Relaxed crystal structures

Ca3SiO4Br2 (P-1), relaxed in r2SCAN+rVV10:
{"group": "P-1", "cell": {"a": 5.943, "b": 7.555, "c": 8.334, "alpha": 103.1, "beta": 104.88, "gamma": 90.05}, "sites": [["Ca", "2i", 0.1228, 0.2588, 0.0289], ["Ca", "2i", 0.3161, 0.9224, 0.6981], ["Ca", "2i", 0.3202, 0.4251, 0.6968], ["Si", "2i", 0.3785, 0.7465, 0.9881], ["O", "2i", 0.215, 0.9161, 0.9671], ["O", "2i", 0.217, 0.5656, 0.9688], ["O", "2i", 0.3981, 0.2104, 0.8429], ["O", "2i", 0.4906, 0.7052, 0.8221], ["Br", "2i", 0.2046, 0.6008, 0.3938], ["Br", "2i", 0.2109, 0.096, 0.3966]]}

Ca4Pb6Si6O21Cl2 (P63/m), relaxed in r2SCAN+rVV10:
{"group": "P6_3/m", "cell": {"a": 10.057, "c": 13.219}, "sites": [["Pb", "12i", 0.2591, 0.2645, 0.11], ["Ca", "4f", "1/3", "2/3", 0.9942], ["Ca", "2c", "1/3", "2/3", 0.25], ["Ca", "2d", "2/3", "1/3", 0.25], ["Si", "12i", 0.0277, 0.4211, 0.3641], ["O", "12i", 0.0782, 0.3311, 0.4451], ["O", "12i", 0.8592, 0.3941, 0.6214], ["O", "12i", 0.8511, 0.3727, 0.3717], ["O", "6h", 0.0746, 0.3842, 0.25], ["Cl", "2a", 0, 0, 0.25], ["Cl", "2b", 0, 0, 0]]}

Ca2Pb3Si3O11 (P-6), relaxed in r2SCAN+rVV10:
{"group": "P-6", "cell": {"a": 9.821, "c": 10.141}, "sites": [["Pb", "6l", 0.2712, 0.2691, 0.3236], ["Pb", "3j", 0.7496, 0.739, 0], ["Ca", "2h", "1/3", "2/3", 0.1613], ["Ca", "2i", "2/3", "1/3", 0.1741], ["Ca", "1d", "1/3", "2/3", 0.5], ["Ca", "1f", "2/3", "1/3", 0.5], ["Si", "6l", 0.0254, 0.4054, 0.3493], ["Si", "3j", 0.9756, 0.5901, 0], ["O", "6l", 0.079, 0.3159, 0.2444], ["O", "6l", 0.1355, 0.5969, 0.3314], ["O", "6l", 0.8442, 0.3537, 0.3412], ["O", "3k", 0.0756, 0.3725, 0.5], ["O", "6l", 0.9095, 0.6462, 0.1252], ["O", "3j", 0.8739, 0.3972, 0], ["O", "3j", 0.1611, 0.6599, 0]]}

Tl2CaSiO4 (C2221), relaxed in r2SCAN+rVV10:
{"group": "C222_1", "cell": {"a": 7.861, "b": 8.756, "c": 8.208}, "sites": [["Si", "4a", 0.3097, 0, 0], ["Ca", "4b", 0, 0.2031, 0.25], ["Tl", "4a", 0.7065, 0, 0], ["Tl", "4b", 0, 0.7975, 0.25], ["O", "8c", 0.1936, 0.0422, 0.1583], ["O", "8c", 0.4374, 0.1437, 0.9559]]}

Ca3SiO4I2 (P-1), relaxed in r2SCAN+rVV10:
{"group": "P-1", "cell": {"a": 6.094, "b": 8.137, "c": 8.718, "alpha": 103.26, "beta": 105.03, "gamma": 96.71}, "sites": [["Ca", "2i", 0.0974, 0.2936, 0.0224], ["Ca", "2i", 0.4043, 0.9391, 0.7678], ["Ca", "2i", 0.3058, 0.4194, 0.6955], ["Si", "2i", 0.4078, 0.7188, 0.9954], ["O", "2i", 0.2795, 0.8842, 0.9989], ["O", "2i", 0.2189, 0.5494, 0.9679], ["O", "2i", 0.3662, 0.228, 0.8414], ["O", "2i", 0.5093, 0.6893, 0.8362], ["I", "2i", 0.2304, 0.6214, 0.4024], ["I", "2i", 0.152, 0.0973, 0.3587]]}

Ca3SiO4Br2 (P-1), relaxed in r2SCAN+rVV10:
{"group": "P-1", "cell": {"a": 5.893, "b": 7.878, "c": 8.283, "alpha": 102.8, "beta": 106.69, "gamma": 94.07}, "sites": [["Ca", "2i", 0.098, 0.2805, 0.0155], ["Ca", "2i", 0.3717, 0.9341, 0.7277], ["Ca", "2i", 0.3113, 0.4215, 0.6829], ["Si", "2i", 0.4033, 0.7306, 0.9925], ["O", "2i", 0.2585, 0.8984, 0.9923], ["O", "2i", 0.2253, 0.5561, 0.9722], ["O", "2i", 0.358, 0.2208, 0.836], ["O", "2i", 0.502, 0.6969, 0.8234], ["Br", "2i", 0.2145, 0.6117, 0.3972], ["Br", "2i", 0.1862, 0.0938, 0.388]]}

Ca2Sn3Si3O11 (P-6), relaxed in r2SCAN+rVV10:
{"group": "P-6", "cell": {"a": 9.851, "c": 9.979}, "sites": [["Sn", "6l", 0.2561, 0.2755, 0.3136], ["Sn", "3j", 0.768, 0.7271, 0], ["Ca", "2h", "1/3", "2/3", 0.1607], ["Ca", "2i", "2/3", "1/3", 0.1782], ["Ca", "1d", "1/3", "2/3", 0.5], ["Ca", "1f", "2/3", "1/3", 0.5], ["Si", "6l", 0.0258, 0.4143, 0.3479], ["Si", "3j", 0.9764, 0.579, 0], ["O", "6l", 0.0894, 0.3362, 0.2381], ["O", "6l", 0.1331, 0.6071, 0.3311], ["O", "6l", 0.8456, 0.3586, 0.3385], ["O", "3k", 0.0803, 0.3859, 0.5], ["O", "6l", 0.9134, 0.6408, 0.1268], ["O", "3j", 0.8684, 0.3861, 0], ["O", "3j", 0.1567, 0.6382, 0]]}

Ca2PbSiO4I2 (P-1), relaxed in r2SCAN+rVV10:
{"group": "P-1", "cell": {"a": 6.528, "b": 7.975, "c": 9.374, "alpha": 108.05, "beta": 99.94, "gamma": 105.2}, "sites": [["Ca", "2i", 0.0891, 0.3283, 0.0786], ["Ca", "2i", 0.4726, 0.924, 0.7925], ["Pb", "2i", 0.283, 0.3444, 0.6848], ["Si", "2i", 0.3895, 0.6879, 0.984], ["O", "2i", 0.2861, 0.8482, 0.9636], ["O", "2i", 0.1816, 0.4935, 0.9257], ["O", "2i", 0.476, 0.2295, 0.8334], ["O", "2i", 0.5422, 0.6615, 0.8622], ["I", "2i", 0.2655, 0.6359, 0.4424], ["I", "2i", 0.0657, 0.0331, 0.2758]]}

Ca2SnSiO4I2 (P-1), relaxed in r2SCAN+rVV10:
{"group": "P-1", "cell": {"a": 6.561, "b": 7.932, "c": 9.413, "alpha": 109.02, "beta": 99.18, "gamma": 105.27}, "sites": [["Ca", "2i", 0.0847, 0.3276, 0.0813], ["Ca", "2i", 0.471, 0.9208, 0.7898], ["Sn", "2i", 0.3008, 0.3449, 0.6983], ["Si", "2i", 0.3901, 0.6818, 0.9827], ["O", "2i", 0.2945, 0.8457, 0.9648], ["O", "2i", 0.1834, 0.4861, 0.9243], ["O", "2i", 0.4727, 0.2347, 0.8359], ["O", "2i", 0.5374, 0.6435, 0.8574], ["I", "2i", 0.2679, 0.6447, 0.4394], ["I", "2i", 0.0618, 0.0355, 0.2629]]}

Ca2SnSiO4IBr (P-1), relaxed in r2SCAN+rVV10:
{"group": "P-1", "cell": {"a": 6.619, "b": 7.884, "c": 9.825, "alpha": 115.33, "beta": 96.99, "gamma": 108.33}, "sites": [["Ca", "2i", 0.0945, 0.3253, 0.0844], ["Ca", "2i", 0.4867, 0.8887, 0.7898], ["Sn", "2i", 0.2769, 0.2717, 0.6995], ["Si", "2i", 0.3839, 0.6705, 0.9746], ["O", "2i", 0.2867, 0.8272, 0.9552], ["O", "2i", 0.1829, 0.4497, 0.9175], ["O", "2i", 0.4703, 0.2066, 0.8412], ["O", "2i", 0.5259, 0.6187, 0.8476], ["I", "2i", 0.2538, 0.6918, 0.4353], ["Br", "2i", 0.0698, 0.0621, 0.2343]]}

Ca2SnSiO4I2 (P-1), relaxed in r2SCAN:
{"group": "P-1", "cell": {"a": 6.611, "b": 8.038, "c": 9.571, "alpha": 109.97, "beta": 98.75, "gamma": 105.57}, "sites": [["Ca", "2i", 0.0834, 0.3317, 0.0812], ["Ca", "2i", 0.472, 0.9204, 0.793], ["Sn", "2i", 0.3055, 0.3395, 0.7023], ["Si", "2i", 0.3906, 0.6795, 0.982], ["O", "2i", 0.298, 0.8411, 0.963], ["O", "2i", 0.1838, 0.4855, 0.9257], ["O", "2i", 0.4735, 0.2322, 0.8379], ["O", "2i", 0.5378, 0.636, 0.8591], ["I", "2i", 0.2703, 0.6498, 0.4404], ["I", "2i", 0.0617, 0.0393, 0.2554]]}

Ca2SnSiO4Br2 (P-1), relaxed in r2SCAN+rVV10:
{"group": "P-1", "cell": {"a": 6.572, "b": 7.883, "c": 9.683, "alpha": 117.67, "beta": 97.23, "gamma": 108.4}, "sites": [["Ca", "2i", 0.1009, 0.3428, 0.0962], ["Ca", "2i", 0.4749, 0.873, 0.7776], ["Sn", "2i", 0.2596, 0.2489, 0.6887], ["Si", "2i", 0.382, 0.6686, 0.9726], ["O", "2i", 0.285, 0.8243, 0.9526], ["O", "2i", 0.1749, 0.4437, 0.9125], ["O", "2i", 0.4671, 0.1983, 0.8347], ["O", "2i", 0.5186, 0.6054, 0.8396], ["Br", "2i", 0.2607, 0.7, 0.4362], ["Br", "2i", 0.0757, 0.0763, 0.24]]}

Ca5SnSi2O8I4 (P1), relaxed in r2SCAN:
{"group": "P1", "cell": {"a": 6.524, "b": 7.986, "c": 9.287, "alpha": 107.52, "beta": 100.36, "gamma": 104.93}, "sites": [["Ca", "1a", 0.087, 0.32, 0.068], ["Ca", "1a", 0.9061, 0.6633, 0.9071], ["Ca", "1a", 0.4588, 0.9192, 0.7724], ["Ca", "1a", 0.5256, 0.0642, 0.1928], ["Sn", "1a", 0.2897, 0.3514, 0.6863], ["Ca", "1a", 0.7123, 0.6389, 0.293], ["Si", "1a", 0.3868, 0.6795, 0.9707], ["Si", "1a", 0.6065, 0.3067, 0.0032], ["O", "1a", 0.2803, 0.8364, 0.9445], ["O", "1a", 0.7046, 0.1401, 0.0131], ["O", "1a", 0.1814, 0.4828, 0.9097], ["O", "1a", 0.8163, 0.4969, 0.0622], ["O", "1a", 0.4637, 0.2326, 0.8198], ["O", "1a", 0.5257, 0.7598, 0.1518], ["O", "1a", 0.5315, 0.6436, 0.8425], ["O", "1a", 0.4594, 0.3321, 0.128], ["I", "1a", 0.2502, 0.6371, 0.4198], ["I", "1a", 0.723, 0.3734, 0.5353], ["I", "1a", 0.0578, 0.02, 0.2543], ["I", "1a", 0.9112, 0.946, 0.6841]]}

SrCaSnSiO4I2 (P-1), relaxed in r2SCAN:
{"group": "P-1", "cell": {"a": 6.857, "b": 8.084, "c": 9.552, "alpha": 109.48, "beta": 98.19, "gamma": 104.94}, "sites": [["Sr", "2i", 0.0836, 0.3315, 0.0924], ["Ca", "2i", 0.4857, 0.9271, 0.7952], ["Sn", "2i", 0.3133, 0.3452, 0.7076], ["Si", "2i", 0.3936, 0.6829, 0.9784], ["O", "2i", 0.3081, 0.8475, 0.9625], ["O", "2i", 0.1964, 0.4925, 0.9234], ["O", "2i", 0.475, 0.2368, 0.8438], ["O", "2i", 0.5321, 0.6378, 0.8522], ["I", "2i", 0.2761, 0.6609, 0.4513], ["I", "2i", 0.0633, 0.0275, 0.2619]]}

Ca2SnSiO4I2 (P-1), relaxed in r2SCAN+rVV10:
{"group": "P-1", "cell": {"a": 6.249, "b": 7.03, "c": 10.328, "alpha": 103.54, "beta": 112.65, "gamma": 86.65}, "sites": [["Ca", "2i", 0.1127, 0.2552, -0.0116], ["Sn", "2i", 0.4726, 0.9334, 0.729], ["Ca", "2i", 0.2305, 0.451, 0.7303], ["Si", "2i", 0.3758, 0.7606, 1.0038], ["O", "2i", 0.2313, 0.9489, 1.0471], ["O", "2i", 0.2099, 0.5684, 0.9611], ["O", "2i", 0.3748, 0.2047, 0.8532], ["O", "2i", 0.4543, 0.7415, 0.8667], ["I", "2i", 0.2908, 0.6485, 0.3214], ["I", "2i", 0.0597, 0.1965, 0.4002]]}

Ca2SnSiO4IBr (P-1), relaxed in r2SCAN+rVV10:
{"group": "P-1", "cell": {"a": 6.106, "b": 7.109, "c": 9.871, "alpha": 102.02, "beta": 111.48, "gamma": 87.93}, "sites": [["Ca", "2i", 0.1079, 0.2573, 0.991], ["Sn", "2i", 0.4721, 0.9491, 0.7216], ["Ca", "2i", 0.2393, 0.4521, 0.7242], ["Si", "2i", 0.3808, 0.7584, 0.0007], ["O", "2i", 0.2353, 0.9431, 0.0449], ["O", "2i", 0.2125, 0.568, 0.9592], ["O", "2i", 0.3695, 0.2093, 0.8519], ["O", "2i", 0.4644, 0.7401, 0.8578], ["Br", "2i", 0.2647, 0.6565, 0.3103], ["I", "2i", 0.0726, 0.2008, 0.3957]]}

SrCa4SnSi2O8I4 (P1), relaxed in r2SCAN:
{"group": "P1", "cell": {"a": 6.558, "b": 8.024, "c": 9.443, "alpha": 108.15, "beta": 100.04, "gamma": 105.11}, "sites": [["Ca", "1a", 0.087, 0.32, 0.068], ["Ca", "1a", 0.9069, 0.6593, 0.9105], ["Ca", "1a", 0.461, 0.9179, 0.7791], ["Ca", "1a", 0.5206, 0.0666, 0.1911], ["Sn", "1a", 0.2951, 0.3494, 0.6951], ["Sr", "1a", 0.7263, 0.6537, 0.3132], ["Si", "1a", 0.3876, 0.68, 0.9737], ["Si", "1a", 0.6082, 0.3066, 0.0061], ["O", "1a", 0.2785, 0.8325, 0.9439], ["O", "1a", 0.7035, 0.1396, 0.0161], ["O", "1a", 0.1849, 0.4812, 0.9129], ["O", "1a", 0.8205, 0.4943, 0.0627], ["O", "1a", 0.4685, 0.2316, 0.8243], ["O", "1a", 0.5217, 0.7662, 0.153], ["O", "1a", 0.5343, 0.6418, 0.8486], ["O", "1a", 0.4573, 0.3296, 0.1265], ["I", "1a", 0.2545, 0.6389, 0.4277], ["I", "1a", 0.7244, 0.3658, 0.5398], ["I", "1a", 0.059, 0.0248, 0.2541], ["I", "1a", 0.9191, 0.9519, 0.7032]]}

Ca9Sn3Si4O16I8 (P1), relaxed in r2SCAN+rVV10:
{"group": "P1", "cell": {"a": 13.051, "b": 7.924, "c": 9.289, "alpha": 107.98, "beta": 99.87, "gamma": 105.12}, "sites": [["Ca", "1a", 0.0424, 0.3276, 0.0813], ["Ca", "1a", 0.5474, 0.3245, 0.0844], ["Ca", "1a", 0.4578, 0.6762, 0.9188], ["Ca", "1a", 0.9549, 0.6715, 0.9232], ["Ca", "1a", 0.2343, 0.9259, 0.7875], ["Ca", "1a", 0.7323, 0.9245, 0.7886], ["Ca", "1a", 0.2659, 0.0768, 0.2119], ["Ca", "1a", 0.7651, 0.0747, 0.2109], ["Ca", "1a", 0.8584, 0.6499, 0.3136], ["Sn", "1a", 0.1481, 0.3527, 0.6943], ["Sn", "1a", 0.6479, 0.3556, 0.7031], ["Sn", "1a", 0.354, 0.6521, 0.2998], ["Si", "1a", 0.1934, 0.684, 0.9804], ["Si", "1a", 0.6971, 0.6876, 0.9896], ["Si", "1a", 0.3038, 0.3174, 0.0174], ["Si", "1a", 0.8067, 0.3157, 0.0206], ["O", "1a", 0.1443, 0.8481, 0.9628], ["O", "1a", 0.6448, 0.8463, 0.9644], ["O", "1a", 0.3541, 0.155, 0.0346], ["O", "1a", 0.8552, 0.1473, 0.0302], ["O", "1a", 0.0905, 0.488, 0.9213], ["O", "1a", 0.5934, 0.4902, 0.9285], ["O", "1a", 0.4057, 0.5154, 0.0772], ["O", "1a", 0.9123, 0.5076, 0.0811], ["O", "1a", 0.2328, 0.2373, 0.835], ["O", "1a", 0.7379, 0.2417, 0.8368], ["O", "1a", 0.2627, 0.7631, 0.1633], ["O", "1a", 0.7672, 0.7697, 0.17], ["O", "1a", 0.2674, 0.65, 0.8547], ["O", "1a", 0.7688, 0.6501, 0.8596], ["O", "1a", 0.2305, 0.3509, 0.1441], ["O", "1a", 0.7328, 0.341, 0.1455], ["I", "1a", 0.1247, 0.6464, 0.4366], ["I", "1a", 0.6352, 0.6417, 0.4386], ["I", "1a", 0.3648, 0.3613, 0.5617], ["I", "1a", 0.8659, 0.3764, 0.5542], ["I", "1a", 0.032, 0.0308, 0.2692], ["I", "1a", 0.5303, 0.0313, 0.2701], ["I", "1a", 0.4677, 0.9685, 0.7322], ["I", "1a", 0.9609, 0.9554, 0.7057]]}

Ca9Sn3Si4O16I8 (P1), relaxed in r2SCAN+rVV10:
{"group": "P1", "cell": {"a": 12.388, "b": 7.109, "c": 10.082, "alpha": 102.96, "beta": 111.55, "gamma": 87.35}, "sites": [["Ca", "1a", 0.0564, 0.2552, 0.9884], ["Ca", "1a", 0.5597, 0.2485, 0.9897], ["Ca", "1a", 0.4449, 0.7416, 0.0022], ["Ca", "1a", 0.9439, 0.7476, 0.0159], ["Ca", "1a", 0.1192, 0.4503, 0.7229], ["Ca", "1a", 0.6214, 0.4514, 0.7297], ["Ca", "1a", 0.3833, 0.5474, 0.2681], ["Ca", "1a", 0.8819, 0.5443, 0.2693], ["Ca", "1a", 0.7613, 0.0573, 0.2786], ["Sn", "1a", 0.2379, 0.9406, 0.7224], ["Sn", "1a", 0.7396, 0.9361, 0.7309], ["Sn", "1a", 0.2637, 0.0554, 0.2672], ["Si", "1a", 0.188, 0.7566, -0.0024], ["Si", "1a", 0.6903, 0.7568, 0.0057], ["Si", "1a", 0.3123, 0.2397, 0.9935], ["Si", "1a", 0.8119, 0.2407, 0.9993], ["O", "1a", 0.1184, 0.9452, 0.0455], ["O", "1a", 0.6153, 0.9405, 0.0435], ["O", "1a", 0.3826, 0.0517, 0.9482], ["O", "1a", 0.8843, 0.053, 0.9562], ["O", "1a", 0.1024, 0.5687, 0.9547], ["O", "1a", 0.6059, 0.5649, 0.959], ["O", "1a", 0.3972, 0.4284, 0.0366], ["O", "1a", 0.8971, 0.4272, 0.0345], ["O", "1a", 0.1879, 0.209, 0.8501], ["O", "1a", 0.6891, 0.2051, 0.8523], ["O", "1a", 0.3126, 0.7877, 0.141], ["O", "1a", 0.8132, 0.7835, 0.148], ["O", "1a", 0.229, 0.7384, 0.8577], ["O", "1a", 0.7324, 0.7367, 0.8648], ["O", "1a", 0.2714, 0.2584, 0.1338], ["O", "1a", 0.7694, 0.2652, 0.1375], ["I", "1a", 0.1453, 0.6473, 0.3235], ["I", "1a", 0.6458, 0.6717, 0.3281], ["I", "1a", 0.3587, 0.3445, 0.6683], ["I", "1a", 0.8539, 0.3311, 0.6564], ["I", "1a", 0.0282, 0.1879, 0.3922], ["I", "1a", 0.5397, 0.1979, 0.3827], ["I", "1a", 0.4713, 0.8031, 0.6014], ["I", "1a", 0.9701, 0.7997, 0.6016]]}

Ca9Sn3Si4O16I8 (P1), relaxed in r2SCAN+rVV10:
{"group": "P1", "cell": {"a": 12.297, "b": 7.281, "c": 9.389, "alpha": 99.33, "beta": 109.16, "gamma": 89.88}, "sites": [["Ca", "1a", 0.0564, 0.2552, 0.9884], ["Ca", "1a", 0.5575, 0.2378, 0.9814], ["Ca", "1a", 0.4399, 0.7368, -0.0255], ["Ca", "1a", 0.9425, 0.7471, -0.008], ["Ca", "1a", 0.122, 0.4606, 0.696], ["Sn", "1a", 0.6271, 0.4622, 0.708], ["Ca", "1a", 0.3762, 0.5303, 0.269], ["Ca", "1a", 0.8719, 0.5257, 0.2642], ["Ca", "1a", 0.7639, 0.0304, 0.2647], ["Sn", "1a", 0.2346, 0.969, 0.7004], ["Ca", "1a", 0.7344, 0.9565, 0.7017], ["Sn", "1a", 0.2644, 0.0254, 0.2609], ["Si", "1a", 0.188, 0.7468, 0.9796], ["Si", "1a", 0.6916, 0.7456, -0.0143], ["Si", "1a", 0.308, 0.2471, 0.9815], ["Si", "1a", 0.8097, 0.2444, 0.9839], ["O", "1a", 0.123, 0.9311, 0.029], ["O", "1a", 0.6176, 0.9225, 0.0179], ["O", "1a", 0.3728, 0.0628, 0.9303], ["O", "1a", 0.8783, 0.0624, 0.9432], ["O", "1a", 0.0988, 0.567, 0.9373], ["O", "1a", 0.6033, 0.5593, 0.9386], ["O", "1a", 0.3972, 0.4267, 0.0228], ["O", "1a", 0.897, 0.4267, 0.0212], ["O", "1a", 0.1855, 0.2282, 0.8362], ["O", "1a", 0.6896, 0.2293, 0.8335], ["O", "1a", 0.3099, 0.7627, 0.126], ["O", "1a", 0.8093, 0.7635, 0.1353], ["O", "1a", 0.2318, 0.7376, 0.8301], ["O", "1a", 0.7401, 0.7236, 0.8388], ["O", "1a", 0.2645, 0.2577, 0.1314], ["O", "1a", 0.7614, 0.2608, 0.1294], ["I", "1a", 0.1356, 0.6465, 0.3295], ["I", "1a", 0.6426, 0.6717, 0.3465], ["I", "1a", 0.3529, 0.3571, 0.6265], ["I", "1a", 0.8552, 0.3031, 0.6122], ["I", "1a", 0.0314, 0.1663, 0.3528], ["I", "1a", 0.5361, 0.1657, 0.3266], ["I", "1a", 0.465, 0.8437, 0.6098], ["I", "1a", 0.9541, 0.8025, 0.6087]]}
